Relaxed structures: I41/a BaAu2O4(112) on F-43m InSb(110)

1 cell of BaAu2O4(112) on 2 of InSb(110), with [11-1] along [001]; the film is strained by +1.6% and −4.9% in the plane and +2.5% along its normal. The learned potential PET-MAD placed the film on the substrate, for up to three pairs of terminations. DFT then relaxed up to 6 Å on each side of the interface, with the rest of the substrate held and the rest of the film rigid, and the same atoms of each slab alone.

The interface (24 Au, 12 Ba, 20 In, 48 O and 20 Sb atoms), relaxed in r2SCAN+rVV10:
124
Lattice="0 6.5275 0 -9.2313 0 0 0 0 56" pbc="T T F"
Sb -4.616 5.098 6.517
Sb 0 5.098 6.517
In -6.927 3.734 7.334
In -2.311 3.734 7.334
In -9.225 6.472 9.018
In -4.609 6.472 9.018
Sb -6.917 1.583 9.112
Sb -2.302 1.583 9.112
In -6.923 3.264 11.386
In -2.308 3.264 11.386
Sb -4.616 4.896 11.386
Sb 0 4.896 11.386
In -4.616 0 13.694
In 0 0 13.694
Sb -6.923 1.632 13.694
Sb -2.308 1.632 13.694
In -6.923 3.264 16.002
In -2.308 3.264 16.002
Sb -4.616 4.896 16.002
Sb 0 4.896 16.002
In -4.616 0 18.31
In 0 0 18.31
Sb -6.923 1.632 18.31
Sb -2.308 1.632 18.31
In -6.923 3.264 20.617
In -2.308 3.264 20.617
Sb -4.616 4.896 20.617
Sb 0 4.896 20.617
In -4.616 0 22.925
In 0 0 22.925
Sb -6.923 1.632 22.925
Sb -2.308 1.632 22.925
In -7.087 3.613 25.099
In -2.251 3.11 25.272
Sb -4.527 4.929 25.304
Sb -0.211 5.15 25.448
In -3.763 0.847 26.64
In -0.174 1.376 26.69
Sb -6.379 1.858 27.32
O -0.94 1.912 28.637
Au -7.509 -0.001 28.673
Sb -2.547 3.059 28.722
O -3.54 1.33 28.964
O -5.992 2.82 29.145
Au -5.129 4.544 29.921
Au -5.148 1.206 30.214
O -8.326 5.52 30.302
Ba -8.446 2.881 30.475
O -2.047 3.572 30.547
Ba -1.67 6.262 30.46
O -4.349 6.097 30.967
O -6.704 1.142 31.469
O -0.952 1.619 32.123
Au -7.388 5.877 32.078
Au -2.749 2.607 32.195
O -4.457 3.552 32.181
O -7.989 4.096 32.711
O -1.216 5.639 33.029
Au -0.391 0.742 33.834
O -3.446 1.672 33.78
Au -0.406 4.011 33.843
Ba -3.894 5.576 33.789
Ba -6.147 2.4 33.856
O -6.569 6.25 33.874
O -8.823 2.373 34.634
O -2.031 3.958 34.987
Au -2.702 2.171 35.57
O -5.568 4.447 35.59
Au -7.321 5.426 35.57
O -9.065 6.419 35.554
O -3.372 0.383 36.156
O -5.816 1.966 36.504
O -8.07 4.609 37.245
Au -5.013 0.336 37.311
Ba -8.45 1.943 37.303
Au -5.008 3.599 37.315
Ba -1.572 5.252 37.325
O -1.952 2.589 37.387
O -4.207 5.235 38.122
O -6.646 0.292 38.475
O -4.449 2.754 39.042
O -0.953 0.781 39.078
Au -2.705 1.761 39.058
Au -7.318 5.033 39.058
O -7.987 3.245 39.645
O -1.2 4.828 39.992
O -3.454 0.944 40.733
Ba -6.188 1.587 40.813
Au -0.397 3.198 40.799
Ba -3.834 4.805 40.791
Au -0.393 6.461 40.803
O -6.568 5.451 40.876
O -8.823 1.57 41.61
O -2.031 3.154 41.963
Au -2.702 1.367 42.546
Au -7.321 4.623 42.546
O -9.065 5.616 42.53
O -5.568 3.643 42.566
O -3.372 6.107 43.133
O -5.816 1.162 43.48
O -8.075 3.822 44.225
Ba -8.417 1.117 44.306
Au -5.008 2.801 44.297
Ba -1.545 4.412 44.309
Au -4.998 6.06 44.306
O -1.959 1.78 44.359
O -4.178 4.427 45.103
O -6.578 6.01 45.533
Au -2.78 0.87 45.95
O -4.461 1.961 46.019
Au -7.2 4.163 46.026
O -1.015 6.466 45.957
O -7.907 2.382 46.588
O -0.956 4.073 47.059
O -3.563 6.461 47.58
Ba -3.547 3.966 47.817
O -6.299 4.515 47.814
Au -0.231 5.818 47.766
Ba -6.159 0.828 47.88
Au -0.104 2.548 48.012
O -6.028 3.395 48.59
O -8.646 0.815 48.742
Au -2.547 1.119 48.849
O -1.499 2.678 49.447

The strained slab of I41/a BaAu2O4(112) alone (24 Au, 12 Ba and 48 O atoms), relaxed in r2SCAN+rVV10:
84
Lattice="0 6.5275 0 -9.2313 0 0 0 0 34.56" pbc="T T F"
O -8.717 0.645 6.902
Au -7.16 6.078 7.379
O -3.577 1.46 7.568
O -6.035 2.94 7.877
Ba -1.781 6.196 8.45
Au -5.165 1.307 8.595
Ba -8.633 2.725 8.566
Au -5.266 4.577 8.622
O -1.943 3.622 8.839
O -8.339 5.399 8.806
O -4.399 6.196 9.396
O -6.813 1.159 9.823
O -1.004 1.566 10.372
Au -2.674 2.702 10.389
O -4.408 3.634 10.372
Au -7.409 5.882 10.487
O -7.974 4.066 11.038
O -1.202 5.638 11.288
O -3.43 1.751 12.022
Au -0.418 0.746 12.104
Ba -6.141 2.429 12.105
Au -0.41 4.01 12.121
Ba -3.827 5.646 12.075
O -6.547 6.292 12.224
O -8.836 2.381 12.915
O -2.043 3.965 13.267
O -9.078 6.427 13.835
Au -2.715 2.178 13.851
O -5.581 4.455 13.871
Au -7.334 5.434 13.851
O -3.384 0.391 14.437
O -5.829 1.973 14.785
O -8.082 4.617 15.525
Au -5.026 0.343 15.592
Ba -8.462 1.95 15.583
Au -5.021 3.606 15.596
Ba -1.585 5.26 15.605
O -1.965 2.596 15.668
O -4.22 5.243 16.403
O -6.659 0.3 16.756
Au -2.718 1.769 17.339
O -4.462 2.762 17.323
Au -7.33 5.04 17.339
O -0.965 0.789 17.359
O -8 3.253 17.925
O -1.213 4.836 18.273
O -3.467 0.952 19.014
Ba -6.201 1.595 19.093
Au -0.41 3.205 19.08
Ba -3.847 4.813 19.072
Au -0.406 6.468 19.084
O -6.58 5.458 19.156
O -8.836 1.578 19.891
O -2.043 3.162 20.244
Au -2.715 1.375 20.827
O -5.581 3.651 20.847
Au -7.334 4.631 20.827
O -9.078 5.624 20.811
O -3.384 6.115 21.413
O -5.829 1.17 21.761
O -8.088 3.829 22.506
Ba -8.43 1.125 22.587
O -1.972 1.788 22.64
Au -5.021 2.809 22.578
Ba -1.558 4.42 22.59
Au -5.011 6.068 22.587
O -4.19 4.435 23.384
O -6.591 6.018 23.814
Au -2.793 0.878 24.23
O -1.028 6.474 24.237
O -4.473 1.969 24.3
Au -7.213 4.171 24.307
O -7.919 2.389 24.869
O -0.968 4.081 25.34
O -3.576 6.469 25.861
Au -0.244 5.825 26.047
Ba -3.56 3.974 26.098
O -6.312 4.523 26.095
Ba -6.172 0.835 26.161
Au -0.117 2.556 26.293
O -6.041 3.403 26.871
O -8.658 0.822 27.023
Au -2.559 1.126 27.13
O -1.512 2.685 27.727
